Relaxed point defects in BaMgO2 (P3121)

Each is one defect in a periodic cell, named by the atoms that it adds and removes. Nearby atoms may have rearranged, and its site needn't be the most stable one. Unless it was free, the lattice is the bulk crystal's, which may come from another functional.

One interstitial Si atom (Ba18Mg18O36Si, charge +2), loosely relaxed in r2SCAN:
73
Lattice="8.852 5.1107 0 0 10.2214 0 0 0 13.5059" pbc="T T T"
Ba 7.894 13.312 0.034
O 7.24 6.019 0.158
O 3.754 11.001 0.17
O 0.783 5.696 0.288
Si 0.116 0.783 0.477
Mg 7.382 7.761 1.044
Mg 4.679 12.419 1.131
Mg 1.764 7.118 1.164
O 0.373 2.158 1.543
O 3.468 7.235 2.096
O 6.36 12.487 2.09
Ba 5.074 5.066 2.331
Ba 7.903 10.373 2.326
O 3.381 2.978 2.413
Ba 2.265 9.967 2.354
O 0.531 7.815 2.549
O 6.377 8.098 2.582
Mg 1.633 2.841 3.195
Mg 7.666 13.18 3.434
Mg 4.688 8 3.464
O 0.73 4.264 4.165
O 6.714 4.388 4.322
O 3.89 9.514 4.342
O 1.616 1.369 4.524
Ba 1.985 6.735 4.53
Ba 7.78 6.855 4.53
Ba 4.916 12.002 4.519
O 4.659 6.575 4.798
O 7.588 11.717 4.784
Mg 2.503 10.188 5.575
Mg 8.41 10.169 5.594
Mg 5.464 5.089 5.706
Ba 1.92 3.239 6.543
O 4.549 3.61 6.549
O 1.7 8.66 6.452
O 7.548 8.688 6.456
Ba 4.851 8.485 6.763
Ba 7.858 13.569 6.752
O 0.882 5.687 6.958
O 3.627 10.995 6.988
O 6.726 5.783 7.063
Mg 1.722 7.22 7.819
Mg 7.55 7.334 7.86
Mg 4.6 12.401 7.923
O 0.441 2.213 8.75
O 3.405 7.275 8.775
O 6.354 12.441 8.754
Ba 1.956 10.18 8.884
Ba 7.916 10.326 8.912
Ba 5.007 5.109 9.024
O 0.469 7.977 9.15
O 6.284 8.202 9.161
O 3.464 2.826 9.437
Mg 1.673 3.173 9.845
Mg 4.58 8.127 10.111
Mg 7.636 13.224 10.083
O 6.84 4.527 10.939
O 3.556 9.622 10.933
O 0.82 4.325 11.051
Ba 7.681 7.128 11.118
Ba 1.921 6.869 11.155
Ba 5.042 11.883 11.287
O 7.715 11.762 11.405
O 4.778 6.697 11.53
Mg 5.684 5.164 12.345
Mg 8.415 10.237 12.354
Mg 2.41 10.143 12.484
O 0.922 1.23 12.554
O 7.206 8.994 13.123
O 1.943 8.423 13.234
O 4.891 3.691 13.308
Ba 2.175 3.525 13.384
Ba 4.66 8.479 13.5

One interstitial Si atom (Ba18Mg18O36Si, charge +4), loosely relaxed in r2SCAN:
73
Lattice="8.852 5.1107 0 0 10.2214 0 0 0 13.5059" pbc="T T T"
Ba 4.945 8.333 0.008
O 0.961 5.813 0.087
Ba 2.027 3.321 0.154
O 6.726 5.701 0.306
O 4.245 11.078 0.33
Si 5.574 12.099 0.292
Mg 7.599 7.232 1.132
Mg 1.759 7.26 1.081
O 6.056 12.196 1.877
O 0.473 2.171 1.998
O 3.399 7.214 2.075
Ba 4.923 5.022 2.237
Ba 8.059 10.16 2.183
O 0.261 7.861 2.28
Mg 4.224 11.332 2.312
O 6.35 8.091 2.413
Ba 1.454 10.066 2.461
O 3.402 2.808 2.68
Mg 7.457 13.066 3.226
Mg 4.638 8.153 3.309
Mg 1.648 2.833 3.464
O 3.85 9.969 3.729
O 6.615 4.344 4.176
O 0.771 4.369 4.233
Ba 2.035 6.695 4.469
Ba 7.691 7.033 4.513
O 7.542 11.731 4.641
O 1.439 1.391 4.798
O 4.713 6.833 4.797
Ba 5.011 12.249 4.867
Mg 2.618 10.296 5.518
Mg 5.472 5.236 5.625
Mg 8.394 10.261 5.565
O 1.915 8.683 6.336
Ba 8.087 13.706 6.446
O 4.473 3.857 6.534
O 7.61 8.774 6.547
Ba 1.807 3.355 6.762
O 0.807 5.889 6.91
Ba 4.908 8.54 6.856
O 3.816 11.053 6.925
O 6.809 5.784 6.978
Mg 1.773 7.314 7.805
Mg 4.586 12.608 7.836
Mg 7.637 7.287 7.885
O 6.357 12.517 8.658
O 0.486 2.181 8.825
O 3.437 7.382 8.793
Ba 7.93 10.29 8.805
Ba 4.958 5.255 8.919
Ba 2.105 10.277 8.976
O 3.37 3.082 9.217
O 6.378 8.04 9.229
O 0.536 8.081 9.189
Mg 7.613 13.561 9.655
Mg 1.667 3.073 10.157
Mg 4.695 8.072 10.168
O 0.58 4.584 10.885
Ba 4.858 11.995 10.856
O 6.851 4.405 10.988
O 3.872 9.591 11.03
Ba 2.035 6.843 11.199
Ba 7.888 6.989 11.191
O 4.656 6.544 11.513
O 1.916 1.679 11.6
Mg 5.591 5.055 12.34
Mg 2.714 10.325 12.413
Mg 8.359 10.189 12.493
O 6.781 11.513 12.856
O 5.035 3.317 13.221
O 7.69 8.578 13.246
Ba 8.179 13.839 13.256
O 1.913 8.865 13.376

One interstitial Si atom (Ba18Mg18O36Si), loosely relaxed in r2SCAN:
73
Lattice="8.852 5.1107 0 0 10.2214 0 0 0 13.5059" pbc="T T T"
Ba 4.891 8.467 0.036
Ba 7.826 13.504 0.068
O 0.852 5.749 0.274
O 6.77 5.705 0.283
O 3.741 10.888 0.262
Mg 1.7 7.248 1.145
Mg 7.616 7.244 1.053
Mg 4.668 12.36 1.117
O 0.449 2.221 1.989
O 3.434 7.355 2.03
O 6.342 12.276 2.109
Ba 1.953 10.2 2.192
Ba 4.987 5.175 2.254
Ba 7.962 10.11 2.289
O 3.412 2.895 2.425
O 6.345 7.918 2.369
O 0.43 7.945 2.526
Mg 1.712 2.918 3.321
Mg 4.76 8.198 3.445
Mg 7.58 13.026 3.433
O 1.145 4.55 4.088
O 3.457 9.456 4.22
O 6.737 4.301 4.304
Ba 7.75 6.886 4.434
Ba 2.105 7.027 4.412
Ba 4.637 12.001 4.444
O 1.604 1.543 4.734
O 4.734 6.632 4.727
O 7.747 11.445 4.905
Mg 0.249 5.088 5.634
Mg 5.498 5.092 5.641
Mg 2.326 10.206 5.64
Si 6.646 10.187 5.631
O 7.757 8.946 6.367
O 4.737 3.55 6.554
O 1.62 8.642 6.557
Ba 4.619 8.417 6.843
Ba 7.755 13.51 6.84
Ba 2.109 3.165 6.872
O 6.749 5.871 6.972
O 3.451 10.956 7.064
O 1.132 5.64 7.182
Mg 7.581 7.378 7.835
Mg 4.753 12.21 7.841
Mg 1.714 7.258 7.963
O 0.43 2.246 8.752
O 3.413 7.264 8.861
O 6.347 12.486 8.908
Ba 5.001 5.013 9.024
Ba 7.964 10.289 8.988
Ba 1.943 10.207 9.088
O 6.339 8.124 9.163
O 3.437 2.836 9.254
O 0.451 7.954 9.294
Mg 1.701 2.933 10.136
Mg 4.667 8.041 10.16
Mg 7.618 13.152 10.229
O 0.85 4.429 11.01
O 6.779 4.469 11.005
O 3.738 9.514 11.008
Ba 7.817 6.907 11.206
Ba 4.885 11.936 11.244
Ba 1.974 6.851 11.289
O 1.641 1.487 11.508
O 4.695 6.625 11.545
O 7.573 11.719 11.583
Mg 5.528 5.09 12.394
Mg 2.498 10.2 12.39
Mg 8.449 10.2 12.394
O 4.685 3.558 13.239
O 7.579 8.676 13.203
O 1.65 8.688 13.274
Ba 1.972 3.327 13.496

One interstitial Si atom (Ba18Mg18O36Si, charge +1, atomic moments summing to 0.4 μB), loosely relaxed in r2SCAN:
73
Lattice="8.852 5.1107 0 0 10.2214 0 0 0 13.5059" pbc="T T T"
Ba 4.896 8.474 0.019
Ba 7.819 13.512 0.052
O 6.753 5.723 0.283
O 0.855 5.754 0.268
O 3.738 10.891 0.257
Mg 1.7 7.252 1.142
Mg 7.61 7.251 1.067
Mg 4.667 12.351 1.12
O 0.448 2.198 1.997
O 3.44 7.345 2.018
O 6.334 12.266 2.124
Ba 4.972 5.15 2.23
Ba 8 10.129 2.224
Ba 1.976 10.197 2.188
O 3.405 2.901 2.423
O 6.381 7.961 2.427
O 0.43 7.92 2.544
Mg 1.702 2.922 3.318
Mg 4.728 8.149 3.402
Mg 7.569 13.035 3.423
O 1.118 4.552 4.088
O 3.523 9.461 4.219
O 6.739 4.295 4.312
Ba 7.787 6.803 4.402
Ba 2.106 7.019 4.403
Ba 4.614 12.054 4.442
O 1.637 1.542 4.741
O 4.733 6.629 4.724
O 7.674 11.415 4.969
Mg 0.247 5.093 5.642
Mg 5.492 5.091 5.64
Mg 2.38 10.202 5.64
Si 6.64 10.182 5.621
O 7.683 8.978 6.308
O 1.641 8.637 6.54
O 4.731 3.552 6.555
Ba 4.606 8.357 6.842
Ba 2.106 3.168 6.875
Ba 7.79 13.6 6.874
O 6.739 5.881 6.969
O 3.521 10.94 7.064
O 1.111 5.63 7.2
Mg 7.568 7.368 7.851
Mg 4.723 12.257 7.881
Mg 1.702 7.259 7.965
O 0.429 2.265 8.735
O 6.383 12.434 8.844
O 3.403 7.276 8.861
Ba 4.972 5.037 9.048
Ba 1.972 10.209 9.094
Ba 7.998 10.27 9.055
O 6.332 8.134 9.153
O 3.44 2.841 9.264
O 0.448 7.985 9.284
Mg 1.7 2.93 10.138
Mg 4.667 8.051 10.162
Mg 7.608 13.147 10.208
O 0.856 4.426 11.013
O 6.751 4.452 10.993
O 3.739 9.513 11.022
Ba 7.815 6.893 11.223
Ba 1.974 6.867 11.298
Ba 4.892 11.933 11.262
O 1.634 1.48 11.498
O 4.694 6.626 11.535
O 7.581 11.712 11.562
Mg 5.514 5.09 12.392
Mg 2.489 10.201 12.392
Mg 8.456 10.201 12.392
O 7.585 8.686 13.219
O 4.691 3.556 13.251
O 1.637 8.699 13.286
Ba 1.976 3.318 13.486

One interstitial Si atom (Ba18Mg18O36Si, charge +3, atomic moments summing to 0.3 μB), loosely relaxed in r2SCAN:
73
Lattice="8.852 5.1107 0 0 10.2214 0 0 0 13.5059" pbc="T T T"
Ba 1.955 3.344 0.082
O 0.921 5.826 0.072
O 6.737 5.695 0.292
O 4.103 11.127 0.425
Si 5.476 12.096 0.401
Mg 7.597 7.236 1.103
Mg 1.748 7.257 1.053
O 0.467 2.167 1.976
O 5.952 12.231 1.99
O 3.385 7.243 2.052
Ba 8.008 10.195 2.125
Ba 4.909 5.042 2.228
O 0.234 7.838 2.27
O 6.335 8.097 2.382
Ba 1.42 10.054 2.418
Mg 4.111 11.395 2.392
O 3.378 2.904 2.75
Mg 4.621 8.171 3.287
Mg 7.457 13.093 3.263
Mg 1.607 2.856 3.45
O 3.824 9.979 3.741
O 0.713 4.377 4.208
O 6.607 4.383 4.169
Ba 2 6.696 4.427
Ba 7.677 7.058 4.497
O 7.572 11.781 4.691
O 1.42 1.397 4.778
O 4.695 6.842 4.766
Ba 5.052 12.256 4.885
Mg 2.621 10.303 5.485
Mg 5.457 5.253 5.612
Mg 8.403 10.281 5.579
O 1.954 8.664 6.268
O 4.503 3.855 6.548
O 7.604 8.792 6.539
Ba 8.08 13.744 6.561
Ba 1.849 3.346 6.732
Ba 4.916 8.534 6.84
O 0.876 5.855 6.907
O 6.781 5.851 6.941
O 3.821 11.057 6.904
Mg 1.822 7.328 7.752
Mg 4.63 12.585 7.844
Mg 7.652 7.306 7.872
O 6.417 12.515 8.608
O 0.521 2.191 8.781
O 3.469 7.385 8.785
Ba 8.007 10.268 8.839
Ba 5.032 5.216 8.94
O 0.569 8.175 9.035
Ba 2.137 10.272 8.987
O 3.443 3.016 9.246
O 6.407 8.046 9.237
Mg 7.7 13.366 9.825
Mg 1.73 3.017 10.143
Mg 4.716 8.062 10.177
O 0.707 4.501 10.909
Ba 5.005 11.956 10.884
O 6.805 4.402 10.952
O 3.917 9.591 11.069
Ba 1.999 6.832 11.156
Ba 7.921 6.947 11.184
O 4.657 6.561 11.535
O 1.864 1.621 11.578
Mg 5.589 5.058 12.34
Mg 8.329 10.241 12.404
Mg 2.696 10.32 12.418
O 6.667 11.378 13.078
O 7.74 8.581 13.21
Ba 8.139 13.728 13.22
O 5.027 3.313 13.254
O 1.883 8.862 13.371
Ba 4.966 8.385 13.494
